Relaxed crystal structures

KNaGa2H8 (R-3m), relaxed in r2SCAN+rVV10:
{"group": "R-3m", "cell": {"a": 5.294, "c": 18.953}, "sites": [["K", "3a", 0, 0, 0], ["Na", "3b", 0, 0, 0.5], ["Ga", "6c", 0, 0, 0.2308], ["H", "6c", 0, 0, 0.1475], ["H", "18h", 0.1623, 0.8377, 0.2597]]}

KNaReH9 (P-62m), relaxed in r2SCAN+rVV10:
{"group": "P-62m", "cell": {"a": 8.861, "c": 5.321}, "sites": [["K", "3f", 0.5903, 0, 0], ["Na", "3g", 0.2626, 0, 0.5], ["Re", "1a", 0, 0, 0], ["Re", "2d", "1/3", "2/3", 0.5], ["H", "3f", 0.1888, 0, 0], ["H", "6i", 0.8649, 0, 0.2268], ["H", "6k", 0.1322, 0.6359, 0.5], ["H", "12l", 0.4786, 0.6904, 0.2731]]}

KNa5H4F2 (P-3m1), relaxed in r2SCAN+rVV10:
{"group": "P-3m1", "cell": {"a": 3.407, "c": 16.858}, "sites": [["K", "1a", 0, 0, 0], ["F", "2d", "1/3", "2/3", 0.0987], ["Na", "2d", "2/3", "1/3", 0.1746], ["H", "2c", 0, 0, 0.2555], ["Na", "2d", "1/3", "2/3", 0.337], ["H", "2d", "2/3", "1/3", 0.4185], ["Na", "1b", 0, 0, 0.5]]}

KNa4H4F (I4/m), relaxed in r2SCAN+rVV10:
{"group": "I4/m", "cell": {"a": 7.732, "c": 4.999}, "sites": [["K", "2a", 0, 0, 0], ["F", "2b", 0, 0, 0.5], ["Na", "8h", 0.2039, 0.4035, 0], ["H", "8h", 0.3178, 0.1164, 0]]}

KNa5H5F (C2/m), relaxed in r2SCAN+rVV10:
{"group": "C2/m", "cell": {"a": 10.864, "b": 4.972, "c": 6.895, "beta": 108.33}, "sites": [["K", "2a", 0, 0, 0], ["F", "2b", 0, 0.5, 0], ["Na", "2c", 0, 0, 0.5], ["H", "2d", 0, 0.5, 0.5], ["Na", "4i", 0.664, 0, 0.8315], ["Na", "4i", 0.6663, 0, 0.3348], ["H", "4i", 0.1807, 0, 0.8283], ["H", "4i", 0.1737, 0, 0.3534]]}

KNa5H5F (Pmmn), relaxed in r2SCAN+rVV10:
{"group": "Pmmn", "origin": 1, "cell": {"a": 10.314, "b": 4.972, "c": 6.894}, "sites": [["K", "2a", 0, 0, 0.1236], ["F", "2b", 0, 0.5, 0.1223], ["Na", "2a", 0, 0, 0.6227], ["H", "2b", 0, 0.5, 0.6293], ["Na", "4f", 0.3353, 0, 0.1258], ["Na", "4f", 0.3341, 0, 0.6235], ["H", "4f", 0.1741, 0, 0.3908], ["H", "4f", 0.1804, 0, 0.8622]]}

KNaAl2H8 (R-3m), relaxed in r2SCAN+rVV10:
{"group": "R-3m", "cell": {"a": 5.404, "c": 18.763}, "sites": [["K", "3a", 0, 0, 0], ["Na", "3b", 0, 0, 0.5], ["Al", "6c", 0, 0, 0.2293], ["H", "6c", 0, 0, 0.1428], ["H", "18h", 0.1634, 0.8366, 0.2581]]}

KNa5H4F2 (C2/m), relaxed in r2SCAN+rVV10:
{"group": "C2/m", "cell": {"a": 10.745, "b": 4.923, "c": 6.838, "beta": 108.3}, "sites": [["K", "2a", 0, 0, 0], ["F", "2b", 0, 0.5, 0], ["Na", "2c", 0, 0, 0.5], ["F", "2d", 0, 0.5, 0.5], ["Na", "4i", 0.6619, 0, 0.8236], ["Na", "4i", 0.6624, 0, 0.3375], ["H", "4i", 0.1801, 0, 0.825], ["H", "4i", 0.1731, 0, 0.3545]]}

KNaMg2H6 (Fm-3m), relaxed in r2SCAN+rVV10:
{"group": "Fm-3m", "cell": {"a": 7.798}, "sites": [["K", "4a", 0, 0, 0], ["Na", "4b", 0.5, 0.5, 0.5], ["Mg", "8c", 0.25, 0.25, 0.25], ["H", "24d", 0, 0.25, 0.25]]}
